Relaxed structures from a DFT study of the etch step CH3Cl(g) → CH3 (on 1 Ir) + Cl (on 1 Ir) (CH3Cl breaking its C-Cl bond) on bare IrO2(110)

They can include metastable forms and reference structures, such as a clean host or a free molecule. Learned potentials proposed many of the starting structures, and made any amorphous part.

A slab (CClH3Ir36O72), relaxed in r2SCAN+rVV10 with the first 36 atoms held:
113
Lattice="11.395 0 0 -4.3741 10.5221 0 0 0 25" pbc="T T F"
O 0 0 6
O 8.767 1.754 6
O 6.139 3.507 6
O 3.511 5.261 6
O 0.882 7.015 6
O -1.746 8.768 6
O 2.398 0.747 7.21
Ir 4.383 0.877 7.21
Ir 10.081 0.877 7.21
O 6.369 1.006 7.21
O -0.23 2.501 7.21
Ir 1.755 2.631 7.21
Ir 7.453 2.631 7.21
O 3.741 2.76 7.21
O 8.537 4.255 7.21
Ir -0.873 4.384 7.21
Ir 4.825 4.384 7.21
O 1.113 4.513 7.21
O 5.908 6.008 7.21
Ir 2.196 6.138 7.21
Ir 7.894 6.138 7.21
O -1.516 6.267 7.21
O 3.28 7.762 7.21
Ir -0.432 7.891 7.21
Ir 5.266 7.891 7.21
O 7.251 8.021 7.21
O 0.652 9.516 7.21
Ir -3.06 9.645 7.21
Ir 2.638 9.645 7.21
O 4.623 9.774 7.21
O 0 0 8.419
O 8.767 1.754 8.419
O 6.139 3.507 8.419
O 3.511 5.261 8.419
O 0.882 7.015 8.419
O -1.746 8.768 8.419
O 4.244 0.669 9.123
O 1.616 2.421 9.122
O -1 4.201 9.127
O 7.753 5.924 9.125
O 5.145 7.702 9.126
O 2.494 9.434 9.122
O 6.739 1.563 10.276
Ir 3.027 1.69 10.34
O 4.111 3.316 10.276
Ir 0.4 3.443 10.339
O 1.484 5.069 10.278
Ir 9.161 5.201 10.346
O -1.151 6.822 10.283
Ir 6.543 6.949 10.345
O 7.624 8.571 10.282
Ir 3.909 8.706 10.337
O 4.993 10.332 10.276
Ir 1.281 10.459 10.339
O 1.942 0.065 10.446
Ir 8.724 1.689 10.367
O -0.685 1.819 10.443
Ir 6.095 3.444 10.366
O 8.082 3.572 10.434
Ir 3.467 5.197 10.367
O 5.451 5.328 10.434
Ir 0.838 6.949 10.369
O 2.825 7.081 10.442
Ir -1.79 8.703 10.368
O 0.196 8.833 10.446
Ir 6.977 10.456 10.369
O 5.33 7.992 11.55
O 4.445 0.971 11.557
O 1.811 2.715 11.555
O -0.814 4.469 11.555
O 7.89 6.13 11.579
O 2.696 9.732 11.553
O 8.669 1.606 12.319
O 6.038 3.359 12.317
O 3.407 5.114 12.319
O 0.784 6.864 12.319
O -1.845 8.622 12.318
O 6.92 10.379 12.322
Ir 5.15 7.736 13.446
O 2.295 0.599 13.519
Ir 4.275 0.721 13.459
O -0.334 2.351 13.523
Ir 1.647 2.475 13.458
Ir 7.347 2.474 13.545
O 8.44 4.089 13.493
Ir -0.981 4.228 13.454
Ir 4.718 4.23 13.546
O 5.785 5.861 13.477
Ir 7.781 5.985 13.532
O 3.174 7.611 13.52
Ir -0.533 7.735 13.544
O 0.549 9.365 13.512
Ir -3.166 9.495 13.545
Ir 2.528 9.489 13.455
Ir 9.973 0.721 13.553
O 6.263 0.853 13.593
O 3.635 2.607 13.596
O 1.003 4.359 13.602
Ir 2.089 5.981 13.551
O -1.616 6.113 13.592
O 7.138 7.879 13.584
O 4.515 9.618 13.601
O 8.671 1.621 14.715
O 6.048 3.372 14.711
O 3.422 5.128 14.715
O 0.792 6.887 14.714
O -1.819 8.652 14.713
O 6.928 10.378 14.721
Cl 7.609 5.77 15.888
H 6.914 8.022 16.212
H -2.721 7.816 16.46
C 7.689 7.409 16.663
H 7.497 7.217 17.714

A slab (CClH3Ir36O72), relaxed in r2SCAN+rVV10 with the first 36 atoms held:
113
Lattice="11.395 0 0 -4.3741 10.5221 0 0 0 25" pbc="T T F"
O 0 0 6
O 8.767 1.754 6
O 6.139 3.507 6
O 3.511 5.261 6
O 0.882 7.015 6
O -1.746 8.768 6
O 2.398 0.747 7.21
Ir 4.383 0.877 7.21
Ir 10.081 0.877 7.21
O 6.369 1.006 7.21
O -0.23 2.501 7.21
Ir 1.755 2.631 7.21
Ir 7.453 2.631 7.21
O 3.741 2.76 7.21
O 8.537 4.255 7.21
Ir -0.873 4.384 7.21
Ir 4.825 4.384 7.21
O 1.113 4.513 7.21
O 5.908 6.008 7.21
Ir 2.196 6.138 7.21
Ir 7.894 6.138 7.21
O -1.516 6.267 7.21
O 3.28 7.762 7.21
Ir -0.432 7.891 7.21
Ir 5.266 7.891 7.21
O 7.251 8.021 7.21
O 0.652 9.516 7.21
Ir -3.06 9.645 7.21
Ir 2.638 9.645 7.21
O 4.623 9.774 7.21
O 0 0 8.419
O 8.767 1.754 8.419
O 6.139 3.507 8.419
O 3.511 5.261 8.419
O 0.882 7.015 8.419
O -1.746 8.768 8.419
O 4.243 0.668 9.123
O 1.615 2.419 9.122
O -0.999 4.204 9.127
O 7.751 5.922 9.124
O 5.148 7.705 9.125
O 2.494 9.435 9.121
O 6.741 1.563 10.276
Ir 3.028 1.691 10.339
O 4.112 3.317 10.277
Ir 0.401 3.444 10.338
O 1.484 5.07 10.28
Ir 9.16 5.2 10.346
O -1.152 6.823 10.287
Ir 6.542 6.946 10.344
O 7.624 8.57 10.285
Ir 3.909 8.707 10.336
O 4.994 10.332 10.278
Ir 1.281 10.461 10.339
O 1.943 0.066 10.445
Ir 8.725 1.69 10.366
O -0.684 1.819 10.44
Ir 6.096 3.444 10.366
O 8.083 3.571 10.431
Ir 3.467 5.198 10.367
O 5.45 5.327 10.431
Ir 0.838 6.95 10.37
O 2.825 7.082 10.44
Ir -1.789 8.704 10.369
O 0.197 8.835 10.446
Ir 6.978 10.457 10.37
O 5.324 7.984 11.547
O 4.448 0.974 11.556
O 1.813 2.719 11.554
O -0.812 4.47 11.554
O 7.872 6.107 11.579
O 2.697 9.733 11.552
O 8.677 1.616 12.319
O 6.044 3.367 12.318
O 3.414 5.124 12.32
O 0.791 6.877 12.321
O -1.839 8.629 12.32
O 6.928 10.386 12.321
Ir 5.16 7.746 13.448
O 2.302 0.604 13.522
Ir 4.283 0.729 13.46
O -0.329 2.358 13.527
Ir 1.653 2.481 13.458
Ir 7.357 2.482 13.545
O 8.446 4.103 13.511
Ir -0.974 4.234 13.454
Ir 4.722 4.236 13.544
O 5.795 5.869 13.514
Ir 7.796 6 13.535
O 3.182 7.62 13.527
Ir -0.528 7.747 13.549
O 0.555 9.376 13.524
Ir -3.16 9.5 13.549
Ir 2.535 9.498 13.455
Ir 9.981 0.728 13.552
O 6.272 0.861 13.587
O 3.639 2.615 13.589
O 1.011 4.366 13.599
Ir 2.094 5.99 13.553
O -1.599 6.122 13.572
O 7.145 7.888 13.566
O 4.523 9.627 13.591
O 8.677 1.625 14.714
O 6.04 3.353 14.713
O 3.434 5.141 14.721
O 0.798 6.894 14.717
O -1.831 8.639 14.715
O 6.937 10.396 14.717
Cl 7.886 6.054 15.906
H 5.54 6.328 16.209
H 6.066 4.616 16.37
C 6.275 5.649 16.631
H 6.409 5.816 17.695
